Relaxed surfaces of Cs2RhPd3Te6 (R-3m)

Miller indices refer to the conventional cell with roughly a = 7.8 Å, c = 20.4 Å. A slab's termination, or an adsorbate's site, needn't be the most stable one. Unless it was free, the lattice is the bulk crystal's, which may come from another functional.

A (0001) slab with OH added as an adsorbate (4 Cs, 1 H, 1 O, 6 Pd, 2 Rh and 12 Te atoms), relaxed in r2SCAN with the first 12 atoms held:
26
Lattice="8.0879 0 0 -4.0439 7.0043 0 0 0 28.9842" pbc="T T F"
Cs 0 0 7.095
Te 4.044 0.035 8.421
Te 2.053 3.484 8.421
Te 6.035 3.484 8.421
Pd 2.044 1.18 9.686
Pd 6.044 1.18 9.686
Pd 4.044 4.644 9.686
Rh 0 4.67 9.708
Te 0 2.29 10.911
Te -2.061 5.859 10.911
Te 2.061 5.859 10.911
Cs 4.044 2.335 12.429
Cs 0.009 4.666 14.09
Te 2.065 1.025 15.601
Te 6.057 1.088 15.61
Te 4.11 4.646 15.651
Pd 0.007 2.26 16.799
Pd 2.076 5.831 16.95
Rh 4.095 2.233 17
Pd -1.949 5.748 16.954
Te 1.995 3.456 17.93
Te -1.912 3.422 18.213
Te 0.071 6.894 18.263
Cs 0.246 0.193 19.618
O 1.455 3.314 19.915
H 0.596 3.762 19.972

A (0001) slab with OH added as an adsorbate (4 Cs, 1 H, 1 O, 6 Pd, 2 Rh and 12 Te atoms), relaxed in r2SCAN with the first 12 atoms held:
26
Lattice="8.0879 0 0 -4.0439 7.0043 0 0 0 28.9842" pbc="T T F"
Cs 0 0 7.095
Te 4.044 0.035 8.421
Te 2.053 3.484 8.421
Te 6.035 3.484 8.421
Pd 2.044 1.18 9.686
Pd 6.044 1.18 9.686
Pd 4.044 4.644 9.686
Rh 0 4.67 9.708
Te 0 2.29 10.911
Te -2.061 5.859 10.911
Te 2.061 5.859 10.911
Cs 4.044 2.335 12.429
Cs -0.01 4.675 14.083
Te 2.05 1.087 15.621
Te 6.069 1.166 15.602
Te 4.128 4.686 15.621
Pd -0.002 2.292 16.865
Pd -1.95 5.795 16.948
Pd 2.058 5.86 16.865
Rh 4.104 2.3 16.999
Te 1.995 3.518 17.927
Te -1.923 3.473 18.235
Te 0.075 6.933 18.235
Cs -3.996 6.977 19.576
O 1.631 3.728 19.933
H 0.794 4.211 19.992

A (0001) slab (4 Cs, 6 Pd, 2 Rh and 12 Te atoms), relaxed in r2SCAN with the first 12 atoms held:
24
Lattice="8.0879 0 0 -4.0439 7.0043 0 0 0 28.9842" pbc="T T F"
Cs 0 0 7.095
Te 4.044 0.035 8.421
Te 2.053 3.484 8.421
Te 6.035 3.484 8.421
Pd 2.044 1.18 9.686
Pd 6.044 1.18 9.686
Pd 4.044 4.644 9.686
Rh 0 4.67 9.708
Te 0 2.29 10.911
Te -2.061 5.859 10.911
Te 2.061 5.859 10.911
Cs 4.044 2.335 12.429
Cs -0.013 4.673 14.059
Te 1.966 1.154 15.574
Te 6.095 1.153 15.577
Te 4.03 4.727 15.573
Rh 4.031 2.345 16.783
Pd -0.014 2.368 16.805
Pd -2.016 5.835 16.801
Pd 1.991 5.837 16.807
Te -2.009 3.529 18.065
Te 1.982 3.529 18.065
Te -0.014 6.982 18.065
Cs 8.078 0.009 19.394

A (0001) slab with O2H added as an adsorbate (4 Cs, 1 H, 2 O, 6 Pd, 2 Rh and 12 Te atoms), relaxed in r2SCAN with the first 12 atoms held:
27
Lattice="8.0879 0 0 -4.0439 7.0043 0 0 0 28.9842" pbc="T T F"
Cs 0 0 7.095
Te 4.044 0.035 8.421
Te 2.053 3.484 8.421
Te 6.035 3.484 8.421
Pd 2.044 1.18 9.686
Pd 6.044 1.18 9.686
Pd 4.044 4.644 9.686
Rh 0 4.67 9.708
Te 0 2.29 10.911
Te -2.061 5.859 10.911
Te 2.061 5.859 10.911
Cs 4.044 2.335 12.429
Cs -0.014 4.707 14.086
Te 6.089 1.234 15.613
Te 1.873 1.281 15.557
Te 3.951 4.746 15.575
Pd -2.137 5.913 16.817
Rh 3.968 2.427 16.915
Pd -0.059 2.459 16.928
Pd 2.054 5.907 16.964
Te 3.965 0.054 17.863
Te -2.077 3.644 18.177
Te 1.966 3.607 18.227
Cs 0.149 0.187 19.711
O 3.349 0.057 19.883
H 3.898 1.86 20.164
O 4.153 1.025 20.597

A (0001) slab with O2H added as an adsorbate (4 Cs, 1 H, 2 O, 6 Pd, 2 Rh and 12 Te atoms), relaxed in r2SCAN with the first 12 atoms held:
27
Lattice="8.0879 0 0 -4.0439 7.0043 0 0 0 28.9842" pbc="T T F"
Cs 0 0 7.095
Te 4.044 0.035 8.421
Te 2.053 3.484 8.421
Te 6.035 3.484 8.421
Pd 2.044 1.18 9.686
Pd 6.044 1.18 9.686
Pd 4.044 4.644 9.686
Rh 0 4.67 9.708
Te 0 2.29 10.911
Te -2.061 5.859 10.911
Te 2.061 5.859 10.911
Cs 4.044 2.335 12.429
Cs 0.023 4.659 14.104
Te 2.072 1.071 15.627
Te 6.117 1.142 15.626
Te 4.155 4.667 15.641
Pd 0.031 2.268 16.899
Pd 2.096 5.848 16.905
Rh 4.137 2.285 17.003
Pd -1.921 5.773 16.954
Te 2.033 3.498 17.943
Te -1.9 3.449 18.236
Te 0.095 6.924 18.24
Cs -3.864 6.971 19.695
O 1.486 3.669 19.974
H 1.217 5.513 20.27
O 1.932 4.911 20.558
